Relaxed structures from a DFT study of an ordered monolayer of the alkyne C10H18 (Ge-H* + R-C≡CH → Ge-CH=CHR*, R = octyl) on Ge(100)-(2×1), with one H on each dimer atom; 3.13 molecules per nm², 1 per cell

They can include metastable forms, forms that only their symmetry keeps from distorting, and reference structures, such as a clean host or a free molecule. Many lattices were held, and may come from another functional. Learned potentials proposed many of the starting structures, and made any amorphous part.

A slab (10 C, 14 Ge and 24 H atoms), relaxed in rev-vdW-DF2 with the first 8 atoms held:
48
Lattice="5.6567 -5.6567 0 2.8284 2.8284 0 0 0 42" pbc="T T F"
H 4.811 -3.675 1
H 6.503 -1.982 1
H 1.98 -0.848 1.007
H 3.677 0.848 1.007
Ge 5.657 -2.828 1.937
Ge 2.828 0 1.937
Ge 4.243 -1.414 3.352
Ge 1.414 1.414 3.352
Ge 2.85 -2.849 4.802
Ge 8.464 -2.809 4.802
Ge 1.415 -1.415 6.176
Ge 7.071 -1.418 6.33
Ge 2.835 -0.005 7.582
Ge 5.666 -2.84 7.828
Ge 4.161 -1.358 9.164
Ge 1.508 1.333 9.171
Ge 0.535 -0.512 10.493
Ge 5.112 0.515 10.453
H 5.89 -3.536 11.884
H 5.496 0.112 11.907
C 0.188 0.062 12.334
C 5.779 -4.298 12.671
H 2.918 2.108 13.099
H 5.091 -1.777 13.318
H 3.701 -2.751 13.792
C 5.616 -3.736 14.056
C 4.731 -2.484 14.089
H 6.62 -3.454 14.434
H 5.235 -4.51 14.747
H 4.292 0.201 14.696
H 2.848 -0.725 15.117
C 4.71 -1.786 15.447
C 3.88 -0.5 15.449
H 5.747 -1.55 15.753
H 0.661 -0.639 16.093
H 4.316 -2.477 16.217
H 2.015 1.296 16.481
C 3.841 0.183 16.816
C 3.048 1.489 16.829
H 4.877 0.383 17.153
H 5.502 -4.296 17.462
H 3.412 -0.515 17.561
H 6.839 -2.317 17.922
C 5.068 -4.996 18.194
C 3.003 2.164 18.201
H 1.209 -0.495 18.552
H 2.545 1.474 18.933
H 5.094 -4.506 19.18

A slab (10 C, 14 Ge and 24 H atoms), relaxed in rev-vdW-DF2 with the first 8 atoms held:
48
Lattice="5.6567 -5.6567 0 2.8284 2.8284 0 0 0 42" pbc="T T F"
H 4.811 -3.675 1
H 6.503 -1.982 1
H 1.98 -0.848 1.007
H 3.677 0.848 1.007
Ge 5.657 -2.828 1.937
Ge 2.828 0 1.937
Ge 4.243 -1.414 3.352
Ge 1.414 1.414 3.352
Ge 5.637 -5.636 4.804
Ge 2.848 -2.848 4.797
Ge 4.243 1.407 6.176
Ge 4.238 -4.236 6.325
Ge 2.83 -0.009 7.583
Ge 5.646 -2.814 7.822
Ge 1.479 1.337 9.142
Ge 4.179 -1.315 9.189
Ge 3.344 2.298 10.43
Ge 2.318 -2.274 10.502
H 2.946 2.684 11.883
H 4.823 -2.737 12.233
C 2.713 -2.702 12.37
C 3.942 -2.866 12.88
H 4.665 -0.011 13.021
H 7.22 -2.537 13.745
H 5.942 -4.534 13.842
C 4.961 -4.632 14.345
C 4.231 -3.28 14.294
H 4.857 -2.515 14.795
H 6.113 -0.512 14.862
H 2.547 1.255 15.078
H 1.252 -0.735 15.328
C 7.989 -2.357 15.754
C 3.068 1.958 15.758
H 7.002 -2.479 16.241
H 5.717 -4.455 16.372
H 3.499 -0.687 16.42
H 4.986 0.19 16.793
C 3.181 1.327 17.146
C 3.955 0.009 17.152
H 2.165 1.158 17.552
H 4.379 -2.678 17.761
H 0.839 -0.786 17.838
H 5.849 -1.812 18.259
C 4.79 -1.982 18.511
C 4.008 -0.668 18.523
H 2.976 -0.851 18.874
H 4.46 0.026 19.257
H 4.756 -2.487 19.489

A slab (10 C, 14 Ge and 24 H atoms), relaxed in rev-vdW-DF2 with the first 8 atoms held:
48
Lattice="5.6567 -5.6567 0 2.8284 2.8284 0 0 0 42" pbc="T T F"
H 4.811 -3.675 1
H 6.503 -1.982 1
H 1.98 -0.848 1.007
H 3.677 0.848 1.007
Ge 5.657 -2.828 1.937
Ge 2.828 0 1.937
Ge 4.243 -1.414 3.352
Ge 1.414 1.414 3.352
Ge 5.636 -5.636 4.799
Ge 2.849 -2.848 4.803
Ge 1.418 -1.406 6.176
Ge 7.069 -1.421 6.329
Ge 2.83 0.011 7.583
Ge 5.651 -2.832 7.828
Ge 4.153 -1.343 9.16
Ge 1.495 1.342 9.176
Ge 0.547 -0.536 10.47
Ge 5.132 0.498 10.479
H 6.079 -2.004 11.897
H 0.169 -0.15 11.935
C 2.819 -2.808 12.302
C 6.062 -1.205 12.653
H 2.803 -1.991 13.033
H 4.819 -4.65 13.928
C 6.558 -1.618 14.013
H 6.116 -2.6 14.269
H 3.874 -2.46 14.867
C 3.48 -3.454 15.145
H 5.217 -0.49 15.28
H 5.208 -3.983 16.333
C 4.113 -3.88 16.469
H 6.578 -2.058 16.753
H 4.152 -1.884 17.298
C 3.834 -2.898 17.607
H 5.57 -0.004 17.774
H 5.62 -3.317 18.751
C 4.527 -3.265 18.919
H 7.049 -1.455 19.224
H 4.519 -1.263 19.739
C 4.236 -2.286 20.055
H 3.145 -2.252 20.24
H 6.049 -2.647 21.17
C 4.96 -2.628 21.358
H 4.689 -3.654 21.667
H 4.913 -0.619 22.204
C 4.649 -1.65 22.489
H 3.576 -1.659 22.738
H 5.207 -1.897 23.406
